Relaxed structures from a DFT study of interstitial H near the interface of amorphous HfO2 on amorphous In3GaZn2O8

They can include metastable forms and reference structures, such as a clean host or a free molecule. Learned potentials proposed many of the starting structures, and made any amorphous part.

A periodic cell (Ga10HHf40In30O160Zn20, charge +1), relaxed in r2SCAN:
261
Lattice="11 0 0 0 11 0 0 0 26.6804" pbc="T T T"
O 4.34 5.731 0.329
In 1.721 9.252 0.285
O 5.088 10.991 0.501
Ga 0.83 4.095 0.747
O 3.471 8.255 0.72
O 10.49 5.395 0.901
In 9.608 1.853 0.971
Zn 5.083 1.865 1.083
O 0.393 7.787 1.137
O 6.997 5.295 1.436
Zn 6.895 7.382 1.44
O 7.403 9.671 1.501
O 8.842 7.345 1.581
In 9.601 9.391 1.809
O 0.574 2.624 1.913
O 0.691 10.216 1.908
In 1.862 0.962 2.005
O 1.932 5.06 1.983
In 4.861 9.504 1.967
In 3.655 6.499 2.115
Zn 7.221 0.412 2.344
In 8.879 5.266 2.344
O 3.568 2.158 2.403
Ga 0.731 6.463 2.419
O 9.232 0.409 2.485
O 6.421 2.268 2.52
Zn 5.928 4.113 2.48
O 9.134 3.2 2.762
O 5.377 7.605 2.764
O 3.122 10.411 2.922
Zn 3.024 3.792 3.291
O 2.116 7.347 3.296
O 4.592 5.016 3.472
O 5.768 10.702 3.557
O 10.502 5.918 3.668
In 1.533 9.254 3.712
Zn 4.236 0.863 3.824
O 10.257 9.084 3.893
Zn 7.752 2.447 3.981
In 10.989 3.389 3.985
O 0.69 1.272 4.247
O 7.882 5.617 4.239
In 9.941 0.125 4.519
In 5.763 6.579 4.668
In 9.233 7.371 4.68
O 1.854 3.935 4.786
O 7.997 0.688 4.939
O 7.278 8.094 4.868
In 6.632 9.937 5.333
O 3.489 1.348 5.477
O 9.779 3.646 5.636
O 7.041 3.097 5.684
O 3.833 6.909 5.672
O 1.849 9.3 5.762
Ga 8.076 4.652 5.862
In 1.534 1.174 6.221
In 2.606 5.261 6.21
O 4.74 9.707 6.338
O 6.31 5.512 6.367
O 10.663 0.042 6.512
Ga 3.354 8.464 6.524
O 9.895 7.94 6.557
Ga 4.246 0.413 6.889
Zn 5.486 3.588 6.866
In 7.62 1.427 6.959
Zn 0.319 9.171 6.974
O 7.467 10.351 7.207
O 5.558 1.567 7.407
O 8.818 5.314 7.449
O 3.812 4.226 7.496
O 1.005 5.533 7.456
In 10.573 3.977 7.659
O 2.725 0.308 7.893
O 0.848 2.26 7.916
Ga 9.143 7.053 7.941
O 9.073 2.321 8.082
Zn 6.354 6.066 8.173
O 2.847 8.088 8.263
In 10.312 0.574 8.553
O 6.328 4.079 8.796
O 7.534 7.553 8.752
O 0.496 9.757 8.855
Zn 1.472 6.717 8.955
In 7.026 9.673 9.094
Zn 2.138 1.934 9.339
O 10.419 7.017 9.282
Zn 5.407 1.303 9.409
In 4.309 4.46 9.546
In 2.637 9.796 9.507
O 4.965 10.367 9.596
O 7.276 1.184 9.696
In 8.009 3.348 9.742
O 9.054 10.017 9.729
O 10.041 4.234 9.792
O 5.266 6.433 9.821
O 3.987 2.44 9.884
O 2.647 5.64 10.222
Ga 10.517 8.789 10.246
O 10.432 1.188 10.51
O 2.322 0.448 10.733
O 1.361 8.018 10.697
Ga 9.794 5.897 10.764
In 7.005 7.059 10.993
In 3.747 7.203 11.089
In 8.527 0.55 11.239
O 1.652 2.953 11.183
O 7.998 5.249 11.158
O 6.656 9.095 11.181
O 9.166 7.647 11.327
In 10.604 3.018 11.572
O 3.552 9.157 11.633
Ga 5.153 10.128 11.557
Zn 0.766 0.37 11.825
O 8.494 2.677 11.757
In 3.563 1.915 11.923
O 4.058 4.065 12.094
In 2.038 4.784 12.09
O 10.815 9.677 12.069
O 5.441 0.885 12.238
O 10.872 5.237 12.163
O 5.391 6.76 12.534
In 1.358 8.339 12.78
Zn 8.026 4.194 12.879
O 10.825 1.486 13.142
In 9.137 8.787 13.088
O 8.095 10.706 13.052
O 2.592 6.585 13.182
Ga 4.975 5.106 13.261
O 2.617 0.993 13.569
O 5.228 9.86 13.702
O 6.389 4.097 13.809
O 1.223 3.909 13.941
O 10.717 7.499 13.873
Zn 5.87 8.043 13.962
O 7.724 7.703 14.063
Hf 6.375 0.426 14.21
Hf 10.965 5.569 14.32
Zn 3.39 10.365 14.305
O 9.192 4.566 14.384
Zn 9.78 0.68 14.641
Hf 1.179 2.02 14.672
O 2.255 8.767 14.681
O 4.313 5.295 15.007
O 5.198 1.924 15.106
O 8.092 0.431 15.404
Hf 3.152 6.999 15.361
O 0.483 10.914 15.381
Zn 8.255 6.691 15.543
O 10.419 2.397 15.65
O 4.93 7.965 15.677
Hf 5.794 3.895 15.77
O 1.49 5.896 15.778
O 2.446 2.35 16.232
O 9.98 5.93 16.219
O 5.887 10.774 16.202
O 3.135 10.713 16.278
O 7.468 2.797 16.385
Hf 9.24 3.825 16.391
O 6.935 5.449 16.383
Hf 1.412 9.741 16.652
Hf 4.357 1.192 16.86
O 7.678 7.941 17.052
Hf 5.853 8.941 17.182
Hf 7.799 0.902 17.32
O 2.552 7.835 17.293
O 4.618 3.41 17.353
O 10.864 8.223 17.523
O 0.137 4.088 17.567
Hf 0.58 6.255 17.556
O 9.504 10.664 17.668
Hf 2.059 3.292 17.912
O 9.25 2.07 18.244
O 8.645 4.649 18.194
O 5.961 1.287 18.332
Hf 7.101 6.011 18.346
Hf 9.045 8.804 18.374
O 5.343 7.418 18.451
O 4.52 9.937 18.507
O 7.246 10.031 18.541
O 1.307 10.653 18.486
O 3.372 1.86 18.684
O 2.143 5.191 18.698
H 0.869 8.19 18.998
O 0.906 2.132 19.116
Hf 10.501 0.57 19.222
O 5.968 4.833 19.33
Hf 10.038 3.673 19.426
Hf 3.687 8.197 19.357
Hf 5.242 3.01 19.45
O 10.687 5.897 19.502
O 8.338 7.193 19.513
O 1.452 7.87 19.729
O 10.046 9.478 20.026
Hf 5.919 10.737 20.04
Hf 2.506 0.686 20.118
O 6.83 2.47 20.517
Hf 1.484 5.757 20.641
O 4.524 1.06 20.739
O 9.829 1.96 20.701
O 8.72 4.52 20.718
O 3.532 6.637 20.651
O 2.714 9.742 20.798
O 5.085 9.058 20.893
O 0.62 0.221 21.036
O 0.499 3.998 21.029
O 4.254 3.715 21.116
Hf 9.291 6.367 21.161
Hf 0.666 9.184 21.355
O 7.327 10.678 21.409
O 2.287 1.94 21.733
O 0.113 7.009 21.864
Hf 7.496 3.513 22.011
Hf 0.299 2.156 22.111
O 8.05 7.644 22.118
Hf 4.375 5.514 22.198
O 6.395 5.227 22.368
O 2.232 5.629 22.532
Hf 3.909 9.151 22.601
Hf 4.149 2.174 22.657
Hf 8.178 9.556 22.712
O 10.208 9.426 22.849
O 1.964 8.575 22.875
O 4.186 0.053 23.118
O 8.841 5.366 23.074
O 6.187 2.389 23.251
O 8.908 2.624 23.282
O 4.793 7.366 23.25
O 4.038 4.084 23.611
O 0.583 0.684 23.747
O 0.442 3.273 23.821
Hf 7.243 6.603 23.806
Hf 1.355 6.857 23.848
O 7.22 8.671 24.278
O 8.607 10.943 24.275
O 3.215 1.867 24.561
Hf 9.723 4.219 24.556
Hf 7.514 1.728 24.693
Hf 10.484 10.27 24.763
O 6.125 0.217 24.917
O 10.924 5.918 24.91
O 3.772 9.206 24.853
O 5.754 5.801 25.004
O 2.808 6.306 25.053
Hf 4.12 0.134 25.262
Hf 1.175 1.908 25.285
O 0.565 8.514 25.262
O 8.038 3.535 25.491
O 8.4 6.29 25.478
Hf 3.868 4.307 25.594
Hf 4.489 7.387 25.607
Hf 7.244 9.922 26.113
O 10.846 0.585 26.24
O 10.593 3.128 26.197
O 9.259 9.168 26.234
O 5.301 3.13 26.335
O 2.166 3.526 26.284
Zn 6.747 4.693 26.317
Hf 10.018 7.124 26.367
O 2.384 0.316 26.504
O 7.92 0.985 26.646
O 6.038 8.288 26.584

A periodic cell (Ga10HHf40In30O160Zn20, charge +1), relaxed in r2SCAN:
261
Lattice="11 0 0 0 11 0 0 0 26.6804" pbc="T T T"
In 1.713 9.264 0.283
O 4.324 5.742 0.352
O 5.085 10.997 0.52
Ga 0.828 4.097 0.747
O 3.462 8.264 0.738
O 10.487 5.396 0.904
In 9.616 1.848 0.966
Zn 5.082 1.869 1.105
O 0.393 7.79 1.137
O 6.987 5.3 1.446
Zn 6.895 7.389 1.442
O 7.401 9.669 1.505
O 8.842 7.35 1.591
In 9.602 9.395 1.809
O 0.568 2.623 1.906
O 0.688 10.221 1.909
In 1.86 0.966 2.018
O 1.926 5.058 1.989
In 4.853 9.509 1.983
In 3.646 6.504 2.141
In 8.873 5.266 2.344
Zn 7.222 0.41 2.358
O 3.566 2.161 2.417
Ga 0.723 6.462 2.418
O 9.232 0.412 2.484
O 6.424 2.272 2.527
Zn 5.929 4.116 2.501
O 9.135 3.202 2.755
O 5.374 7.61 2.768
O 3.117 10.414 2.935
Zn 3.022 3.794 3.301
O 2.102 7.345 3.307
O 4.588 5.019 3.485
O 5.765 10.706 3.563
O 10.496 5.915 3.668
In 1.525 9.255 3.714
Zn 4.232 0.864 3.839
O 10.255 9.087 3.892
Zn 7.762 2.451 3.982
In 10.987 3.393 3.982
O 0.693 1.273 4.241
O 7.875 5.616 4.237
In 9.941 0.128 4.519
In 5.762 6.583 4.673
In 9.23 7.372 4.674
O 1.847 3.937 4.791
O 7.996 0.688 4.933
O 7.276 8.096 4.865
In 6.63 9.938 5.337
O 3.487 1.352 5.488
O 9.771 3.639 5.63
O 7.036 3.096 5.679
O 3.83 6.914 5.667
O 1.847 9.307 5.762
Ga 8.07 4.651 5.859
In 1.531 1.173 6.221
In 2.604 5.266 6.211
O 4.737 9.709 6.338
O 6.306 5.51 6.366
O 10.661 0.045 6.507
O 9.891 7.944 6.549
Ga 3.35 8.467 6.523
Ga 4.243 0.412 6.899
Zn 5.481 3.583 6.862
In 7.619 1.427 6.955
Zn 0.315 9.173 6.971
O 7.471 10.351 7.204
O 5.558 1.565 7.405
O 8.818 5.315 7.439
O 0.999 5.537 7.449
O 3.81 4.226 7.493
In 10.572 3.976 7.652
O 2.718 0.306 7.898
O 0.844 2.259 7.912
Ga 9.137 7.055 7.93
O 9.073 2.319 8.074
Zn 6.355 6.058 8.173
O 2.843 8.088 8.257
In 10.308 0.575 8.551
O 7.529 7.553 8.742
O 6.328 4.071 8.788
O 0.49 9.761 8.848
Zn 1.467 6.722 8.949
In 7.02 9.671 9.088
Zn 2.133 1.925 9.338
O 10.41 7.018 9.271
Zn 5.413 1.303 9.41
In 4.31 4.451 9.543
In 2.63 9.79 9.511
O 4.966 10.369 9.586
O 7.28 1.184 9.693
In 8.01 3.343 9.736
O 9.048 10.017 9.722
O 10.039 4.228 9.779
O 5.272 6.42 9.821
O 3.985 2.431 9.875
O 2.648 5.645 10.206
Ga 10.505 8.791 10.236
O 10.43 1.183 10.511
O 2.316 0.44 10.744
Ga 9.789 5.894 10.745
O 1.344 8.024 10.679
In 7.009 7.058 10.988
O 7.996 5.243 11.146
In 3.761 7.192 11.091
In 8.524 0.545 11.239
O 1.651 2.947 11.158
O 6.65 9.09 11.171
O 9.159 7.643 11.322
In 10.607 3.014 11.57
O 3.553 9.148 11.604
Ga 5.151 10.123 11.551
O 8.499 2.672 11.749
Zn 0.756 0.372 11.832
In 3.562 1.91 11.916
O 4.065 4.066 12.067
In 2.04 4.777 12.063
O 10.869 5.23 12.136
O 10.797 9.683 12.058
O 5.437 0.879 12.233
O 5.409 6.755 12.538
In 1.351 8.349 12.753
Zn 8.033 4.188 12.866
O 8.072 10.696 13.043
O 2.607 6.586 13.136
In 9.135 8.787 13.085
O 10.823 1.49 13.159
Ga 4.997 5.087 13.241
O 2.635 1.013 13.584
O 5.222 9.853 13.698
O 6.398 4.065 13.788
O 10.724 7.483 13.843
O 1.22 3.89 13.89
Zn 5.875 8.041 13.975
O 7.73 7.718 14.085
Hf 6.371 0.418 14.205
Hf 10.952 5.547 14.283
Zn 3.39 10.375 14.324
O 9.184 4.558 14.378
O 2.255 8.786 14.621
Zn 9.788 0.716 14.675
Hf 1.194 2.025 14.681
O 4.34 5.292 14.985
O 5.205 1.925 15.103
Hf 3.143 6.988 15.269
O 8.091 0.436 15.395
O 0.487 10.944 15.397
Zn 8.291 6.716 15.56
O 10.451 2.453 15.688
O 1.51 5.823 15.696
O 4.893 7.966 15.674
Hf 5.825 3.896 15.762
O 2.449 2.399 16.249
O 10.018 5.939 16.194
O 5.882 10.775 16.21
O 3.128 10.716 16.299
O 7.491 2.794 16.396
Hf 9.243 3.87 16.409
O 6.991 5.43 16.384
Hf 1.38 9.726 16.665
Hf 4.345 1.22 16.852
O 2.403 7.772 17.141
O 7.633 7.928 17.061
Hf 5.801 8.931 17.197
Hf 7.775 0.887 17.312
O 4.688 3.401 17.352
Hf 0.709 6.391 17.449
O 10.791 8.257 17.386
O 0.107 4.151 17.665
O 9.48 10.656 17.668
Hf 1.997 3.314 17.935
O 8.65 4.656 18.234
O 5.939 1.267 18.341
O 9.225 2.031 18.275
Hf 9.027 8.793 18.342
Hf 7.088 6.024 18.36
O 5.312 7.401 18.455
O 4.492 9.907 18.549
O 7.223 10.017 18.537
O 1.305 10.647 18.491
O 3.36 1.909 18.695
O 2.172 5.22 18.678
O 0.872 2.106 19.115
Hf 10.495 0.52 19.234
Hf 5.247 3.009 19.449
Hf 9.982 3.591 19.429
O 5.994 4.823 19.356
O 10.715 6.209 19.455
O 8.319 7.191 19.539
H 10.905 7.166 19.534
Hf 3.713 8.19 19.513
O 1.598 7.795 19.858
O 10.062 9.427 19.999
Hf 5.911 10.731 20.036
Hf 2.505 0.69 20.099
O 6.857 2.455 20.495
Hf 1.6 5.808 20.639
O 4.526 1.057 20.74
O 9.823 1.927 20.728
O 3.68 6.525 20.67
O 8.758 4.536 20.755
O 2.756 9.777 20.84
O 0.469 4.069 20.912
O 5.091 9.029 20.941
O 0.635 0.199 21.024
O 4.316 3.703 21.163
Hf 9.24 6.387 21.261
Hf 0.734 9.126 21.275
O 7.331 10.675 21.392
O 2.292 1.968 21.706
O 0.097 6.986 21.884
Hf 7.483 3.503 21.997
Hf 0.321 2.164 22.09
O 7.982 7.653 22.14
Hf 4.419 5.495 22.271
O 6.427 5.23 22.399
O 2.26 5.646 22.539
Hf 4.155 2.163 22.664
Hf 3.917 9.163 22.664
Hf 8.194 9.573 22.705
O 10.213 9.409 22.822
O 1.979 8.566 22.88
O 4.21 0.06 23.141
O 8.84 5.421 23.124
O 6.19 2.382 23.248
O 8.893 2.652 23.279
O 4.833 7.384 23.308
O 4.026 4.052 23.646
O 0.576 0.706 23.72
O 0.441 3.288 23.794
Hf 7.215 6.635 23.861
Hf 1.34 6.862 23.85
O 7.251 8.701 24.296
O 8.62 10.965 24.256
O 3.198 1.847 24.562
Hf 9.725 4.214 24.556
Hf 7.519 1.731 24.696
Hf 10.495 10.267 24.724
O 6.13 0.225 24.935
O 10.909 5.923 24.92
O 3.758 9.221 24.884
O 5.726 5.778 25.023
O 2.798 6.309 25.056
Hf 4.125 0.149 25.292
Hf 1.174 1.908 25.276
O 0.572 8.515 25.256
O 8.043 3.536 25.503
O 8.367 6.316 25.526
Hf 3.868 4.311 25.622
Hf 4.468 7.389 25.64
Hf 7.256 9.927 26.119
O 10.853 0.58 26.214
O 10.597 3.128 26.186
O 9.272 9.18 26.233
O 5.295 3.123 26.35
O 2.16 3.525 26.284
Zn 6.752 4.687 26.331
Hf 10.012 7.132 26.374
O 2.384 0.329 26.522
O 7.933 0.984 26.642
O 6.042 8.285 26.572

A periodic cell (Ga10HHf40In30O160Zn20, net moment 1 μB), relaxed in r2SCAN:
261
Lattice="11 0 0 0 11 0 0 0 26.6804" pbc="T T T"
O 4.331 5.707 0.323
In 1.723 9.246 0.291
O 5.072 10.968 0.505
Ga 0.824 4.072 0.745
O 3.474 8.235 0.719
O 10.484 5.369 0.887
In 9.608 1.825 0.964
Zn 5.058 1.846 1.079
O 0.412 7.749 1.121
O 6.975 5.28 1.437
Zn 6.899 7.38 1.441
O 7.416 9.637 1.484
O 8.85 7.323 1.565
In 9.619 9.367 1.814
O 0.547 2.605 1.897
O 0.705 10.176 1.925
O 1.925 5.02 2.005
In 4.842 9.487 1.982
In 1.828 0.944 2.092
In 3.658 6.467 2.113
Zn 7.229 0.374 2.339
In 8.867 5.25 2.325
O 3.547 2.147 2.397
Ga 0.736 6.443 2.42
O 9.238 0.384 2.483
O 6.388 2.228 2.527
Zn 5.928 4.087 2.499
O 9.108 3.183 2.746
O 5.377 7.584 2.76
O 3.127 10.392 2.967
Zn 3.013 3.765 3.333
O 2.128 7.311 3.305
O 4.578 4.993 3.484
O 5.79 10.664 3.56
O 10.51 5.865 3.663
Zn 4.293 0.875 3.793
In 1.564 9.214 3.779
O 10.281 9.053 3.902
Zn 7.748 2.403 3.966
In 10.958 3.418 3.967
O 0.704 1.281 4.211
O 7.878 5.606 4.22
In 9.973 0.105 4.527
In 5.761 6.561 4.668
In 9.242 7.35 4.691
O 8.022 0.663 4.944
O 1.844 3.834 4.862
O 7.276 8.062 4.905
O 3.533 1.388 5.435
In 6.653 9.917 5.354
O 9.768 3.652 5.646
O 7.035 3.069 5.661
O 3.865 6.873 5.749
Ga 8.061 4.635 5.838
O 1.884 9.153 5.841
In 1.56 1.392 6.181
In 2.608 5.234 6.231
O 6.294 5.457 6.351
O 4.75 9.705 6.374
O 10.742 0.103 6.513
O 9.88 7.995 6.557
Ga 3.412 8.42 6.616
Ga 4.248 0.432 6.843
Zn 5.472 3.561 6.846
In 7.632 1.427 6.95
Zn 0.315 9.214 6.969
O 7.49 10.354 7.226
O 5.567 1.552 7.418
O 8.786 5.364 7.42
O 0.982 5.575 7.434
O 3.79 4.16 7.512
In 10.531 4.024 7.667
O 2.713 0.408 7.833
O 0.845 2.349 7.931
Ga 9.108 7.11 7.926
O 9.062 2.331 8.1
Zn 6.446 6.027 8.146
O 2.991 8.095 8.439
In 10.341 0.603 8.55
O 6.35 4.042 8.784
O 7.516 7.588 8.758
O 0.531 9.76 8.872
Zn 1.367 6.677 8.976
In 7.038 9.712 9.12
O 10.362 7.036 9.277
Zn 5.404 1.296 9.411
Zn 2.114 2.063 9.37
In 2.638 9.979 9.425
In 4.351 4.435 9.548
O 4.902 10.371 9.62
O 7.266 1.136 9.729
O 9.086 10.031 9.74
In 8.009 3.335 9.768
O 10.022 4.268 9.799
O 5.331 6.386 9.757
O 3.997 2.436 9.909
O 2.673 5.629 10.165
Ga 10.518 8.792 10.259
O 10.444 1.232 10.505
In 3.721 7.395 10.556
O 2.3 0.521 10.743
O 1.294 7.882 10.703
Ga 9.771 5.927 10.787
In 6.979 7.079 11.038
O 1.651 3.017 11.175
O 7.981 5.271 11.18
O 6.607 9.114 11.169
In 8.561 0.56 11.256
O 9.149 7.675 11.35
In 10.61 3.068 11.592
O 3.47 9.128 11.623
Ga 5.091 10.12 11.585
Zn 0.752 0.39 11.84
O 8.494 2.693 11.774
In 3.551 1.948 11.951
O 4.045 4.079 12.095
In 2.052 4.858 12.058
O 10.852 9.675 12.057
O 10.871 5.271 12.169
O 5.406 0.883 12.258
O 5.285 6.801 12.478
In 1.405 8.326 12.74
Zn 8.085 4.236 12.909
O 10.793 1.521 13.133
In 9.159 8.794 13.123
O 8.12 10.716 13.072
Ga 5.007 5.136 13.207
O 2.26 6.473 13.44
O 2.586 0.995 13.576
O 5.193 9.84 13.671
O 6.412 4.123 13.776
O 1.206 3.891 13.924
O 10.729 7.583 13.944
Zn 5.825 8.008 13.948
O 7.696 7.694 14.037
Hf 6.342 0.414 14.213
Zn 3.404 10.392 14.324
O 9.257 4.64 14.397
Hf 0.079 5.645 14.362
Zn 9.699 0.721 14.6
Hf 1.145 2.045 14.668
O 2.266 8.77 14.677
O 4.333 5.282 14.97
O 5.203 1.935 15.083
O 0.387 10.886 15.288
O 8.035 0.426 15.425
Hf 3.124 6.904 15.364
Zn 8.313 6.707 15.52
O 10.392 2.387 15.675
Hf 5.825 3.902 15.742
O 4.874 7.953 15.66
O 1.523 5.778 15.929
O 2.428 2.399 16.225
O 5.774 10.751 16.157
O 10.044 5.977 16.254
O 3.023 10.769 16.287
O 7.504 2.826 16.366
Hf 9.275 3.894 16.387
O 6.952 5.466 16.352
Hf 1.349 9.64 16.406
Hf 4.321 1.221 16.839
O 7.649 7.951 17.018
Hf 5.805 8.925 17.163
Hf 7.783 0.945 17.332
O 4.662 3.389 17.323
O 2.467 7.783 17.255
O 10.807 8.322 17.347
O 0.103 4.056 17.634
Hf 0.649 6.43 17.665
O 9.476 10.717 17.692
Hf 1.99 3.297 17.916
O 8.623 4.668 18.184
O 5.932 1.275 18.314
O 9.179 2.076 18.336
Hf 7.079 6.032 18.318
Hf 9.034 8.824 18.31
O 5.304 7.393 18.415
O 4.484 9.898 18.506
O 7.215 10.029 18.499
O 1.286 10.43 18.486
O 3.354 1.878 18.686
O 2.168 5.167 18.731
H 1.151 9.519 18.821
O 0.904 1.955 19.053
Hf 10.395 0.582 19.317
O 5.964 4.832 19.305
Hf 5.24 3.015 19.435
Hf 9.995 3.699 19.435
Hf 3.634 8.155 19.385
O 10.672 5.896 19.503
O 8.335 7.213 19.474
O 1.481 7.779 19.73
O 10.027 9.471 19.995
Hf 5.891 10.695 20.013
Hf 2.508 0.697 20.144
O 6.829 2.471 20.503
Hf 1.514 5.784 20.633
O 4.519 1.036 20.735
O 8.681 4.543 20.712
O 3.606 6.578 20.652
O 9.802 1.966 20.753
O 2.706 9.726 20.766
O 5.07 9.03 20.895
O 0.621 0.181 21.024
O 0.507 3.963 20.974
O 4.279 3.688 21.13
Hf 9.277 6.381 21.135
Hf 0.686 9.076 21.28
O 7.332 10.649 21.358
O 2.292 1.931 21.734
O 0.095 6.989 21.882
Hf 7.498 3.494 22.01
Hf 0.305 2.158 22.126
O 8.019 7.628 22.095
Hf 4.388 5.491 22.215
O 6.402 5.2 22.382
O 2.24 5.623 22.526
Hf 3.909 9.129 22.607
Hf 4.166 2.154 22.664
Hf 8.186 9.541 22.682
O 10.206 9.397 22.814
O 1.968 8.553 22.852
O 4.185 0.032 23.115
O 8.851 5.36 23.066
O 6.193 2.361 23.246
O 8.907 2.615 23.289
O 4.803 7.354 23.259
O 4.033 4.052 23.617
O 0.587 0.676 23.738
O 0.446 3.268 23.816
Hf 7.251 6.585 23.807
Hf 1.354 6.844 23.847
O 8.612 10.928 24.25
O 7.248 8.653 24.264
O 3.219 1.844 24.56
Hf 9.715 4.21 24.56
Hf 7.519 1.702 24.696
Hf 10.492 10.24 24.727
O 3.771 9.184 24.848
O 6.127 0.191 24.916
O 10.932 5.898 24.908
O 5.757 5.78 25
O 2.811 6.282 25.042
O 0.577 8.493 25.248
Hf 4.117 0.111 25.269
Hf 1.175 1.873 25.298
O 8.03 3.515 25.493
O 8.411 6.254 25.472
Hf 3.859 4.281 25.595
Hf 4.489 7.364 25.607
Hf 7.259 9.891 26.099
O 10.838 0.544 26.222
O 10.588 3.095 26.181
O 9.27 9.141 26.212
O 5.295 3.103 26.327
O 2.155 3.509 26.278
Zn 6.736 4.668 26.322
Hf 10.026 7.108 26.359
O 2.377 0.298 26.489
O 7.923 0.955 26.635
O 6.051 8.259 26.557
